Relaxed surfaces of MnMgSe2 (P-4m2)

Miller indices refer to the conventional cell with roughly a = 4.2 Å, c = 5.9 Å. A slab's termination, or an adsorbate's site, needn't be the most stable one. Unless it was free, the lattice is the bulk crystal's, which may come from another functional.

A (100) slab (6 Mg, 6 Mn and 12 Se atoms), relaxed in r2SCAN with the first 8 atoms held:
24
Lattice="7.2241 0 0 -2.4107 6.81 0 0 0 24.7442" pbc="T T F"
Mn 0 0 11.33
Se 2.385 0.868 11.33
Mn 2.407 3.405 11.33
Se 4.791 4.273 11.33
Mg 3.612 0 13.415
Se 6.043 0.835 13.415
Mg -1.205 3.405 13.415
Se 1.225 4.24 13.415
Se 2.453 0.819 7.032
Se 4.86 4.224 7.032
Mn 2.71 3.191 7.629
Mn -2.108 6.596 7.629
Mg 3.579 0.024 9.178
Mg 5.986 3.429 9.178
Se 6.006 0.861 9.281
Se 1.188 4.266 9.281
Se 2.379 0.872 15.498
Se 4.785 4.277 15.498
Mn 7.201 0.016 15.561
Mn 2.384 3.421 15.561
Mg -0.877 3.173 17.157
Mg 1.53 6.578 17.157
Se 6.149 0.76 17.719
Se 1.332 4.165 17.719

A (112) slab (10 Mg, 10 Mn and 20 Se atoms), relaxed in r2SCAN:
40
Lattice="5.8968 0 0 0 16.6822 0 0 0 22.7009" pbc="T T F"
Se 4.42 8.32 7.048
Se 4.42 16.661 7.048
Se 4.479 4.173 7.051
Se 4.479 12.514 7.051
Mg 3.23 2.09 7.622
Mg 3.23 10.431 7.622
Mn 3.286 6.227 7.65
Mn 3.286 14.569 7.65
Mn 5.753 4.174 9.206
Se 1.362 6.222 9.246
Mg 5.792 8.336 9.192
Mn 5.753 12.515 9.206
Se 1.362 14.563 9.246
Mg 5.792 16.677 9.192
Se 1.353 2.116 9.309
Se 1.353 10.458 9.309
Se 4.338 4.16 11.343
Se 4.338 12.501 11.343
Se 4.338 0.016 11.358
Mn 2.859 2.088 11.35
Mg 2.829 6.258 11.35
Se 4.338 8.357 11.358
Mn 2.859 10.429 11.35
Mg 2.829 14.6 11.35
Se 1.353 2.059 13.392
Se 1.353 10.4 13.392
Mn 5.753 0.002 13.495
Mg 5.792 4.181 13.509
Se 1.362 6.295 13.455
Mn 5.753 8.343 13.495
Mg 5.792 12.522 13.509
Se 1.362 14.636 13.455
Mg 3.23 2.086 15.079
Mn 3.286 6.289 15.051
Mg 3.23 10.427 15.079
Mn 3.286 14.63 15.051
Se 4.479 0.003 15.65
Se 4.479 8.344 15.65
Se 4.42 4.197 15.653
Se 4.42 12.538 15.653

A (113) slab (16 Mg, 16 Mn and 32 Se atoms), relaxed in r2SCAN with the first 22 atoms held:
64
Lattice="11.0333 0 0 3.1516 11.3647 0 0 0 27.4076" pbc="T T F"
Se 3.14 0.659 11.635
Se 4.716 6.341 11.635
Mg 5.519 1.529 12.068
Mg 7.095 7.211 12.068
Se 8.687 5.24 12.5
Se 10.262 10.923 12.5
Mn 9.46 0.436 12.886
Mn 11.036 6.119 12.886
Se 1.564 4.156 13.271
Se 3.14 9.838 13.271
Mg 3.943 5.026 13.704
Mg 5.519 10.708 13.704
Se 5.535 3.055 14.136
Se 7.111 8.737 14.136
Mn 7.884 3.933 14.522
Mn 9.46 9.615 14.522
Se 9.446 1.97 14.907
Se 11.021 7.652 14.907
Mg 0.792 2.84 15.34
Mg 2.368 8.522 15.34
Se 2.383 0.869 15.772
Se 3.959 6.551 15.772
Se 6.903 11.08 7.305
Se 5.649 6.196 7.437
Mg 5.859 8.681 7.724
Se 10.937 10.596 8.246
Se 9.531 4.737 8.306
Mn 5.772 0.68 8.396
Mn 7.796 6.39 8.576
Se 2.487 3.832 9.092
Se 3.924 9.596 9.209
Mg 13.118 11.337 9.171
Mg 11.7 5.496 9.265
Mn 4.717 4.906 9.468
Mn 6.196 10.7 9.618
Se 6.188 2.755 9.874
Se 7.772 8.527 9.971
Mg 8.604 3.608 10.4
Mg 10.208 9.398 10.366
Se 10.322 1.76 10.905
Se 11.83 7.455 10.872
Mn 1.69 2.704 11.157
Mn 3.182 8.289 11.249
Mn 6.272 7.419 16.144
Mn 4.686 1.888 16.262
Se 7.858 5.466 16.526
Se 9.437 11.222 16.504
Mg 8.687 0.649 17.037
Mg 10.268 6.198 17.012
Se 13.449 9.993 17.441
Se 11.917 4.239 17.537
Mn 4.857 11.061 17.772
Mn 3.266 5.307 17.952
Mg 7.096 3.734 18.22
Se 6.23 8.945 18.157
Mg 8.678 9.495 18.159
Se 4.66 3.256 18.341
Mn 12.372 8.159 18.843
Mn 11.151 2.255 19.008
Se 8.69 2.048 19.147
Se 10.024 7.652 19.115
Mg 4.156 9.164 19.699
Se 3.088 6.907 19.979
Se 1.355 0.384 20.096

A (111) slab (12 Mg, 12 Mn and 24 Se atoms), relaxed in r2SCAN with the first 22 atoms held:
48
Lattice="7.2241 0 0 -2.4107 10.7667 0 0 0 30.1442" pbc="T T F"
Se 2.433 3.757 11.788
Se 4.839 9.14 11.788
Mg 6.023 0.537 12.435
Mg 1.205 5.92 12.435
Se 3.592 0.009 13.081
Se 5.999 5.392 13.081
Mn 2.411 2.152 13.753
Mn 4.817 7.535 13.753
Se 0.026 1.603 14.425
Se 2.433 6.987 14.425
Mg 6.023 3.767 15.072
Mg 1.205 9.15 15.072
Se 3.592 3.239 15.719
Se -1.225 8.622 15.719
Mn 2.411 5.382 16.391
Mn -2.407 10.765 16.391
Se 0.026 4.833 17.063
Se 2.433 10.216 17.063
Mg 3.616 1.613 17.709
Mg -1.201 6.996 17.709
Se 1.185 1.085 18.356
Se 3.592 6.468 18.356
Se 3.248 9.05 7.611
Se 0.999 4.553 7.674
Mg 2.476 6.581 7.806
Mn 4.737 0.287 8.815
Se 2.308 0.481 8.998
Mn -0.311 6.02 9.096
Se 4.51 5.746 9.213
Mg 1.294 2.75 9.613
Mg 3.705 8.101 9.893
Se 6.02 2.028 10.284
Se 1.128 7.568 10.454
Mn -0.035 9.822 11.026
Mn 4.823 4.135 11.144
Mn 2.408 8.609 18.935
Mn 0.069 3.244 19.054
Se 4.973 2.449 19.728
Se 0.023 8.008 19.803
Mg -1.208 10.265 20.463
Mg 2.993 6.397 20.894
Mn 4.581 0.301 21.02
Se 1.177 4.47 20.968
Se 3.682 9.14 21.052
Mn -0.769 5.968 21.186
Mg 3.325 3.176 21.638
Se 2.548 0.773 22.261
Se 4.541 5.317 22.537
